Relaxed surfaces of NiAsO3 (P-31m)

Miller indices refer to the conventional cell with roughly a = 5.0 Å, c = 6.1 Å. A slab's termination, or an adsorbate's site, needn't be the most stable one. Unless it was free, the lattice is the bulk crystal's, which may come from another functional.

A (0001) slab (8 As, 8 Ni and 24 O atoms), relaxed in r2SCAN+U:
40
Lattice="4.9912 0 0 0 8.645 0 0 0 23.1709" pbc="T T F"
As 0.006 0 6.911
As 2.502 4.323 6.911
O 1.617 0 7.589
O 4.197 1.394 7.587
O 1.701 2.929 7.587
O 4.112 4.323 7.589
O 1.701 5.716 7.587
O 4.197 7.251 7.587
Ni 2.5 1.442 8.686
Ni 0.004 2.881 8.686
Ni 0.004 5.764 8.686
Ni 2.5 7.203 8.686
O 3.362 0 9.881
O 0.818 1.414 9.886
O 3.314 2.909 9.886
O 0.866 4.323 9.881
O 3.314 5.736 9.886
O 0.818 7.231 9.886
As 0.003 0 10.352
As 2.498 4.323 10.352
As 4.988 0 12.818
As 2.493 4.323 12.818
O 1.629 0 13.29
O 4.173 1.414 13.285
O 1.677 2.909 13.285
O 4.125 4.323 13.29
O 1.677 5.736 13.285
O 4.173 7.231 13.285
Ni 2.491 1.442 14.485
Ni 4.987 2.881 14.485
Ni 4.987 5.764 14.485
Ni 2.491 7.203 14.485
O 3.374 0 15.582
O 0.794 1.394 15.584
O 3.29 2.929 15.584
O 0.879 4.323 15.582
O 3.29 5.716 15.584
O 0.794 7.251 15.584
As 4.985 0 16.259
As 2.489 4.323 16.259

A (10-13) slab (12 As, 12 Ni and 36 O atoms), relaxed in r2SCAN+U:
60
Lattice="4.9912 0 0 2.4956 14.215 0 0 0 24.3729" pbc="T T F"
As 2.516 5.795 7.051
O 1.723 7.369 7.181
O 5.948 12.11 7.429
O 4.138 6.068 7.636
O 3.564 10.616 7.622
Ni 2.552 9.075 7.827
O 1.75 4.759 8.192
Ni 5.059 7.695 8.318
As 5.062 11.044 8.258
O 5.819 9.488 8.541
O 4.207 3.215 8.716
As 4.997 1.658 8.755
Ni 5.007 5.028 9.202
O 1.621 1.944 9.308
O 3.381 8.129 9.357
Ni 2.529 3.689 9.757
O 5.913 6.816 9.871
O 4.224 0.709 9.955
O 3.361 5.503 10.341
As 2.549 6.985 10.333
O 4.172 13.431 10.528
As 4.969 11.918 10.62
O 0.836 4.14 10.848
Ni 2.485 1.033 10.943
O 6.594 12.15 11.103
O 3.357 2.871 11.427
Ni 2.506 13.938 11.58
O 4.173 10.891 11.73
As 4.989 3.048 11.84
O 0.824 1.595 12.057
O 1.671 9.503 12.314
As 2.498 8.051 12.532
O 3.313 0.208 12.642
Ni 2.485 11.376 12.792
O 4.129 8.228 12.945
O 3.388 13.163 13.269
Ni 5.001 10.066 13.429
O 1.66 6.959 13.524
O 5.811 11.883 13.844
As 5.013 13.396 13.753
As 4.938 4.114 14.039
O 4.125 5.595 14.03
O 3.263 10.39 14.417
O 1.574 4.283 14.501
Ni 4.958 7.41 14.615
O 4.105 2.97 15.015
O 5.865 9.154 15.064
Ni 2.479 6.071 15.169
As 2.49 9.44 15.616
O 3.28 7.883 15.656
O 1.666 1.611 15.829
As 2.424 0.055 16.114
Ni 2.428 3.403 16.053
O 5.737 6.339 16.18
Ni 4.934 2.024 16.545
O 3.348 5.03 16.736
O 3.921 0.484 16.751
O 4.033 13.204 16.942
O 0.772 3.73 17.19
As 4.97 5.303 17.32

A (10-12) slab (20 As, 20 Ni and 60 O atoms), relaxed in r2SCAN+U:
100
Lattice="9.9824 0 0 0 10.4234 0 0 0 25.6606" pbc="T T F"
O 3.267 4.903 6.901
O 8.259 4.903 6.901
O 0.882 6.258 7.6
O 5.873 6.258 7.6
O 4.226 9.72 7.578
O 9.217 9.72 7.578
As 0 0.864 7.733
As 4.991 0.864 7.733
As 2.473 5.842 7.943
As 7.464 5.842 7.942
Ni 0.031 7.892 7.896
Ni 5.023 7.892 7.896
O 1.634 0.522 8.236
O 6.625 0.522 8.236
O 3.222 7.375 8.337
O 8.213 7.375 8.337
Ni 2.526 9.195 8.596
Ni 7.517 9.195 8.596
O 4.23 1.707 9.028
O 9.221 1.707 9.028
O 0.861 8.559 9.564
O 5.852 8.559 9.564
O 1.696 3.081 9.841
O 6.687 3.081 9.841
Ni 2.503 1.215 9.977
Ni 7.494 1.215 9.977
As 2.48 4.588 10.142
As 7.471 4.588 10.142
O 3.394 9.752 10.292
O 8.385 9.752 10.292
O 4.094 4.252 10.628
O 9.086 4.252 10.628
As 0.029 9.508 10.729
As 5.02 9.508 10.729
Ni 0.007 2.431 10.765
Ni 4.998 2.431 10.765
O 0.843 0.543 10.992
O 5.834 0.543 10.992
O 1.697 5.39 11.441
O 6.688 5.39 11.441
O 3.322 1.766 11.768
O 8.313 1.766 11.768
O 4.172 6.689 12.262
O 9.163 6.689 12.262
Ni 4.987 4.8 12.403
Ni 9.978 4.8 12.403
O 0.859 2.93 12.566
O 5.851 2.93 12.566
As 0.007 8.088 12.725
As 4.998 8.088 12.725
As 2.489 2.668 12.935
As 7.48 2.668 12.935
O 1.636 7.825 13.094
O 6.627 7.825 13.094
Ni 2.5 5.955 13.257
Ni 7.491 5.955 13.257
O 3.315 4.066 13.398
O 8.306 4.066 13.399
O 4.165 8.989 13.893
O 9.156 8.989 13.893
O 0.799 5.365 14.22
O 5.79 5.365 14.22
O 1.653 10.212 14.669
O 6.644 10.212 14.669
As 2.467 1.247 14.931
As 7.458 1.247 14.931
Ni 2.488 8.325 14.896
Ni 7.48 8.325 14.896
O 3.392 6.503 15.033
O 8.384 6.503 15.033
O 4.093 1.003 15.368
O 9.084 1.003 15.368
As 0.015 6.167 15.519
As 5.007 6.167 15.519
Ni 4.984 9.54 15.684
Ni 9.975 9.54 15.684
O 0.799 7.674 15.82
O 5.791 7.674 15.82
O 1.635 2.196 16.097
O 6.626 2.196 16.097
O 3.257 9.048 16.633
O 8.248 9.048 16.633
Ni 4.961 1.56 17.065
Ni 9.952 1.56 17.065
O 4.265 3.38 17.324
O 9.256 3.38 17.324
O 0.861 10.233 17.425
O 5.853 10.233 17.425
As 0.023 4.913 17.718
As 5.014 4.913 17.718
Ni 2.464 2.863 17.765
Ni 7.456 2.863 17.765
As 2.495 9.891 17.928
As 7.487 9.891 17.928
O 3.261 1.035 18.082
O 8.252 1.035 18.082
O 1.614 4.497 18.061
O 6.605 4.497 18.061
O 4.219 5.852 18.759
O 9.211 5.852 18.759

A (10-13) slab (12 As, 12 Ni and 36 O atoms, net moment 2 μB), relaxed in r2SCAN+U:
60
Lattice="4.9912 0 0 2.4956 14.215 0 0 0 26.1436" pbc="T T F"
As 4.852 9.593 7.06
O 4.067 11.111 7.062
O 6.5 9.774 7.6
Ni 2.466 11.414 8.143
O 4.121 8.523 8.206
As 2.475 5.618 8.831
O 1.651 7.141 8.809
O 5.92 12.051 9.192
Ni 2.47 8.94 9.265
O 4.085 5.899 9.39
Ni 4.972 7.654 9.848
O 3.426 10.781 9.764
O 1.688 4.623 9.988
As 5.076 10.985 10.179
O 5.82 9.457 10.321
As 4.98 1.663 10.584
O 4.163 3.195 10.551
O 3.297 8.099 10.933
Ni 4.963 5.006 11.003
O 1.602 1.95 11.138
O 5.846 6.822 11.51
Ni 2.497 3.696 11.606
O 4.201 0.692 11.766
As 2.481 7.01 11.956
O 3.3 5.531 12.097
O 4.179 13.441 12.267
As 5.006 11.968 12.429
O 0.799 4.154 12.686
Ni 2.471 1.071 12.76
O 6.634 12.159 12.872
O 3.348 2.884 13.272
Ni 2.521 13.972 13.383
O 4.193 10.889 13.458
As 4.976 3.075 13.714
O 0.813 1.602 13.877
O 1.692 9.512 14.046
As 2.51 8.033 14.188
O 3.285 0.136 14.378
Ni 2.494 11.347 14.537
O 4.136 8.221 14.634
O 3.389 13.093 15.006
Ni 5.019 10.037 15.141
O 1.694 6.944 15.211
O 5.819 11.848 15.592
As 5.002 13.38 15.56
O 4.162 5.586 15.823
As 4.906 4.058 15.964
O 3.303 10.42 16.156
Ni 5.01 7.389 16.296
O 1.565 4.262 16.38
O 5.898 9.144 16.753
Ni 2.522 6.103 16.878
O 4.062 2.992 16.952
O 3.34 7.902 17.335
As 2.517 9.425 17.313
O 5.861 6.52 17.937
Ni 2.525 3.629 18.001
O 3.483 5.269 18.543
O 0.924 3.932 19.081
As 5.13 5.45 19.084

A (10-11) slab (8 As, 8 Ni and 24 O atoms, net moment 2 μB), relaxed in r2SCAN+U:
40
Lattice="4.9912 0 0 2.4956 7.2522 0 0 0 28.0587" pbc="T T F"
O 4.075 4.612 7.025
As 4.859 3.287 7.765
Ni 2.473 5.407 7.812
O 1.514 3.715 8.15
O 5.932 6.487 8.416
O 4.131 2.923 9.29
O 3.433 5.662 9.536
As 5.084 6.035 9.795
Ni 2.483 3.808 10.005
O 1.676 1.98 10.467
O 5.828 4.781 10.673
Ni 4.984 2.961 11.138
As 2.498 0.739 11.289
O 4.113 1.163 11.6
O 3.305 3.891 11.874
O 1.685 0.31 12.717
O 5.865 3.047 12.997
As 2.494 3.449 13.3
Ni 4.992 1.241 13.452
O 6.676 6.662 13.929
O 3.306 2.213 14.13
Ni 2.495 0.382 14.607
As 2.498 5.426 14.758
O 4.118 5.828 15.062
O 0.811 1.313 15.342
O 6.677 4.984 16.184
O 3.374 0.459 16.459
As 4.989 0.884 16.77
Ni 4.999 5.914 16.921
O 4.154 4.094 17.386
O 3.315 6.895 17.592
Ni 2.509 5.067 18.054
As 4.898 2.84 18.264
O 1.558 3.213 18.523
O 5.851 5.952 18.768
O 4.051 2.388 19.643
O 3.477 5.16 19.909
Ni 2.519 3.468 20.247
As 5.123 5.588 20.293
O 5.908 4.263 21.034
